Relaxed crystal structures

CdSnAs2 (I-42d), relaxed in PBE:
{"group": "I-42d", "cell": {"a": 6.216, "c": 12.183}, "sites": [["Cd", "4a", 0, 0, 0], ["Sn", "4b", 0, 0, 0.5], ["As", "8d", 0.2531, 0.25, 0.125]]}

HgSnAs2 (I-42d), relaxed in PBE:
{"group": "I-42d", "cell": {"a": 6.231, "c": 12.231}, "sites": [["Hg", "4a", 0, 0, 0], ["Sn", "4b", 0, 0, 0.5], ["As", "8d", 0.2523, 0.25, 0.125]]}

CdSnAs2 (Pna21), relaxed in PBE:
{"group": "Pna2_1", "cell": {"a": 7.517, "b": 8.743, "c": 7.162}, "sites": [["Cd", "4a", 0.091, 0.1235, 0], ["Sn", "4a", 0.0772, 0.6262, -0.0022], ["As", "4a", 0.0881, 0.1242, 0.3759], ["As", "4a", 0.0752, 0.6257, 0.3707]]}

CdSnAs2 (Pmc21), relaxed in PBE:
{"group": "Pmc2_1", "cell": {"a": 4.324, "b": 7.586, "c": 7.17}, "sites": [["Cd", "2a", 0, 0.3233, 0], ["Sn", "2b", 0.5, 0.8403, -0.0088], ["As", "2a", 0, 0.3389, 0.3738], ["As", "2b", 0.5, 0.8334, 0.3633]]}

ZnSnAs2 (Pna21), relaxed in PBE:
{"group": "Pna2_1", "cell": {"a": 7.269, "b": 8.371, "c": 6.909}, "sites": [["Zn", "4a", 0.087, 0.1244, 0], ["Sn", "4a", 0.0821, 0.6253, -0.0009], ["As", "4a", 0.0768, 0.1125, 0.362], ["As", "4a", 0.089, 0.6377, 0.3849]]}
